Relaxed structures: ScTe4

Films of ScTe4 were cut with (100) or (101) faces. Each has the bulk's composition, and bare surfaces. The in-plane lattice was held at the bulk's, and all atoms relaxed.

The (100) surface of ScTe4 (P4/mcc), 12.6 Å film, relaxed in r2SCAN:
20
Lattice="6.4464 0 0 0 7.7919 0 0 0 23.4983" pbc="T T F"
Te 5.662 0 6.551
Te 0.784 3.896 6.551
Te 1.816 0 7.486
Te 4.63 3.896 7.486
Sc 0 1.948 8.745
Sc 0 5.844 8.745
Te 4.446 0 9.624
Te 2 3.896 9.624
Te 1.182 0 10.991
Te 5.264 3.896 10.991
Te 5.264 0 12.507
Te 1.182 3.896 12.507
Te 2 0 13.874
Te 4.446 3.896 13.874
Sc 0 1.948 14.753
Sc 0 5.844 14.753
Te 4.63 0 16.013
Te 1.816 3.896 16.013
Te 0.784 0 16.948
Te 5.662 3.896 16.948

The (100) surface of ScTe4 (P4/mcc), 12.6 Å film, relaxed in PBEsol:
20
Lattice="6.3045 0 0 0 7.594 0 0 0 23.4983" pbc="T T F"
Te 5.509 0 6.661
Te 0.796 3.797 6.661
Te 1.858 0 7.574
Te 4.447 3.797 7.574
Sc 0 1.898 8.815
Sc 0 5.695 8.815
Te 4.28 0 9.671
Te 2.024 3.797 9.671
Te 1.172 0 10.932
Te 5.133 3.797 10.932
Te 5.133 0 12.566
Te 1.172 3.797 12.566
Te 2.024 0 13.828
Te 4.28 3.797 13.828
Sc 0 1.898 14.683
Sc 0 5.695 14.683
Te 4.447 0 15.924
Te 1.858 3.797 15.924
Te 0.796 0 16.837
Te 5.509 3.797 16.837

The (101) surface of ScTe4 (P4/mcc), 9.7 Å film, relaxed in r2SCAN:
20
Lattice="10.1128 0 0 0 6.4464 0 0 0 21.1999" pbc="T T F"
Te 9.835 5.746 5.232
Te 4.118 0.865 6.484
Te 8.727 0.952 7.103
Te 3.703 4.668 7.241
Sc 1.406 6.396 7.343
Te 7.414 5.569 8.824
Te 2.447 2.016 9.054
Sc 4.615 0.012 9.445
Te 6.575 2.129 9.916
Te 1.404 5.209 10.103
Te 0.457 1.237 11.097
Te 5.398 4.317 11.284
Sc 7.359 6.435 11.755
Te 9.526 4.43 12.146
Te 4.56 0.877 12.376
Sc 0.455 0.05 13.857
Te 8.27 1.778 13.959
Te 3.247 5.494 14.097
Te 7.856 5.581 14.716
Te 2.139 0.7 15.968

The (101) surface of ScTe4 (P4/mcc), 9.7 Å film, relaxed in PBEsol:
20
Lattice="9.8699 0 0 0 6.3045 0 0 0 21.1999" pbc="T T F"
Te 9.502 5.464 5.315
Te 4.066 0.825 6.598
Te 8.467 0.887 7.151
Te 3.566 4.373 7.32
Sc 1.392 6.255 7.293
Te 7.173 5.392 8.944
Te 2.291 2.062 9.058
Sc 4.372 6.278 9.447
Te 6.414 2.076 9.853
Te 1.482 5.125 10.011
Te 0.334 1.179 11.189
Te 5.271 4.229 11.347
Sc 7.314 0.027 11.753
Te 9.395 4.243 12.142
Te 4.512 0.913 12.256
Sc 0.423 0.05 13.907
Te 8.12 1.932 13.88
Te 3.218 5.418 14.049
Te 7.619 5.48 14.601
Te 2.184 0.84 15.885
